Relaxed structures: Pm-3m Ca3SnO(100) on P42/nmc HfO2(001)

2 cells of Ca3SnO(100) on 4 of HfO2(001), with [001] along [110]; the film is strained by +4.8% and +4.8% in the plane and −2.2% along its normal. The learned potential PET-MAD placed the film on the substrate, for up to three pairs of terminations. DFT then relaxed up to 6 Å on each side of the interface, with the rest of the substrate held and the rest of the film rigid, and the same atoms of each slab alone.

The interface (30 Ca, 28 Hf, 66 O and 10 Sn atoms), relaxed in r2SCAN+rVV10:
134
Lattice="3.5642 3.5642 0 -7.1284 7.1284 0 0 0 56" pbc="T T F"
O -1.809 3.572 6.775
O 1.755 3.572 6.775
O -5.373 7.136 6.775
O -1.809 7.136 6.775
Hf 1.76 1.789 7.719
Hf -1.805 5.354 7.719
Hf 1.76 5.354 7.719
Hf -1.805 8.918 7.719
O -0.022 1.791 8.652
O -3.586 5.355 8.652
O -0.022 5.355 8.652
O -3.586 8.92 8.652
O -1.803 3.571 9.384
O 1.761 3.571 9.384
O -5.367 7.135 9.384
O -1.803 7.135 9.384
Hf -0.024 3.565 10.357
Hf 3.54 3.565 10.357
Hf -3.588 7.129 10.357
Hf -0.024 7.129 10.357
O -0.004 1.783 11.355
O -3.569 5.347 11.355
O -0.004 5.347 11.355
O -3.569 8.911 11.355
O -1.78 3.564 11.953
O 1.784 3.565 11.953
O -5.345 7.129 11.953
O -1.78 7.129 11.953
Hf -1.782 1.782 12.967
Hf 1.782 1.782 12.967
Hf -5.346 5.346 12.967
Hf -1.782 5.346 12.967
O 0 1.782 14.005
O -3.564 5.346 14.005
O 0 5.346 14.005
O -3.564 8.911 14.005
O -1.782 3.564 14.505
O 1.782 3.564 14.505
O -5.346 7.128 14.505
O -1.782 7.128 14.505
Hf 0 0 15.543
Hf -3.564 3.564 15.543
Hf 0 3.564 15.543
Hf -3.564 7.128 15.543
O 0 1.782 16.581
O -3.564 5.346 16.581
O 0 5.346 16.581
O -3.564 8.911 16.581
O -1.782 3.564 17.081
O 1.782 3.564 17.081
O -5.346 7.128 17.081
O -1.782 7.128 17.081
Hf -1.782 1.782 18.119
Hf 1.782 1.782 18.119
Hf -5.346 5.346 18.119
Hf -1.782 5.346 18.119
O 0.014 1.941 19.125
O -0.008 5.259 19.131
O -3.55 5.549 19.095
O -3.585 8.733 19.095
O -1.894 3.521 19.747
O -5.444 7.126 19.749
O -1.695 7.167 19.723
O 1.905 3.703 19.784
Hf -0.001 3.587 20.553
Hf -3.564 7.149 20.658
Hf 0.054 0.208 20.922
Hf -0.046 6.982 20.865
O 0.476 2.034 21.683
O -0.384 5.168 21.696
O -3.61 5.289 21.666
O -3.519 9.001 21.674
O -1.91 7.09 22.371
O -5.247 7.195 22.451
O -2.073 3.311 22.618
O 2.234 3.866 22.727
Hf -1.805 8.91 23.24
Hf -1.932 5.245 23.25
Hf -5.152 9.066 23.319
Hf -1.705 1.869 23.969
O 0.295 2.227 24.339
O -3.693 5.08 24.334
O -3.421 8.906 24.339
O -0.311 5.238 24.378
O -1.878 2.251 25.933
Ca -0.002 3.627 26.184
Ca -0.122 7.216 26.174
Sn -1.97 5.59 28.211
Ca -5.801 5.905 28.233
Ca -1.699 1.831 28.345
Sn 1.611 2.099 28.482
Ca -3.754 3.861 30.478
O -1.952 2.069 30.646
Ca -0.199 3.88 30.639
O -5.544 5.658 30.574
Ca -3.73 7.405 30.575
Ca -0.171 0.286 30.769
Ca -1.963 2.078 32.966
Sn 1.601 2.078 32.966
Ca -5.527 5.642 32.966
Sn -1.963 5.642 32.966
Ca -0.181 0.295 35.316
O -1.963 2.078 35.316
Ca -3.745 3.86 35.316
Ca -0.181 3.86 35.316
O -5.527 5.642 35.316
Ca -3.745 7.424 35.316
Ca -1.963 2.078 37.667
Sn 1.601 2.078 37.667
Ca -5.527 5.642 37.667
Sn -1.963 5.642 37.667
Ca -0.181 0.295 40.017
O -1.963 2.078 40.017
Ca -3.745 3.86 40.017
Ca -0.181 3.86 40.017
O -5.527 5.642 40.017
Ca -3.745 7.424 40.017
Ca -1.963 2.078 42.368
Sn 1.601 2.078 42.368
Ca -5.527 5.642 42.368
Sn -1.963 5.642 42.368
Ca -3.743 3.862 44.559
Ca -0.168 3.848 44.742
O -5.529 5.652 44.671
Ca -3.764 7.433 44.692
Ca -0.166 0.289 44.84
O -1.967 2.092 44.762
Sn -1.976 5.641 46.855
Ca -5.257 5.323 47.014
Ca -2.221 2.321 47.079
Sn 1.65 2.097 47.182
Ca 0.052 0.119 49.121
O -5.48 5.87 49.19
Ca -3.581 7.085 49.186

The strained slab of Pm-3m Ca3SnO(100) alone (30 Ca, 10 O and 10 Sn atoms), relaxed in r2SCAN+rVV10:
50
Lattice="3.5642 3.5642 0 -7.1284 7.1284 0 0 0 38.4" pbc="T T F"
Ca 0.145 3.696 7.691
O 1.355 5.593 7.691
Ca -3.582 3.622 7.806
Sn -2.044 5.646 9.72
Ca -1.635 1.795 9.847
Ca -5.762 5.887 9.797
Sn 1.629 2.061 9.998
Ca -3.746 3.847 12.021
O -5.546 5.653 12.132
Ca -3.746 7.421 12.13
O -1.96 2.068 12.191
Ca -0.179 3.865 12.162
Ca -0.175 0.284 12.303
Ca -1.963 2.075 14.502
Sn 1.601 2.075 14.502
Ca -5.528 5.64 14.502
Sn -1.963 5.64 14.502
Ca -0.181 0.293 16.853
O -1.963 2.075 16.853
Ca -3.745 3.857 16.853
Ca -0.181 3.857 16.853
O -5.528 5.64 16.853
Ca -3.746 7.422 16.853
Ca -1.963 2.075 19.203
Sn 1.601 2.075 19.203
Ca -5.528 5.64 19.203
Sn -1.963 5.64 19.203
Ca -0.181 0.293 21.553
O -1.963 2.075 21.553
Ca -3.745 3.857 21.553
Ca -0.181 3.857 21.553
O -5.528 5.64 21.553
Ca -3.746 7.422 21.553
Ca -1.963 2.075 23.904
Sn 1.601 2.075 23.904
Ca -5.528 5.64 23.904
Sn -1.963 5.64 23.904
Ca -3.744 3.859 26.096
O -5.529 5.65 26.208
Ca -3.764 7.431 26.228
O -1.967 2.09 26.298
Ca -0.168 3.846 26.279
Ca -0.166 0.287 26.376
Sn -1.977 5.639 28.391
Ca -5.258 5.321 28.55
Ca -2.222 2.319 28.615
Sn 1.649 2.095 28.718
Ca 0.051 0.116 30.657
O -5.481 5.868 30.726
Ca -3.582 7.082 30.722
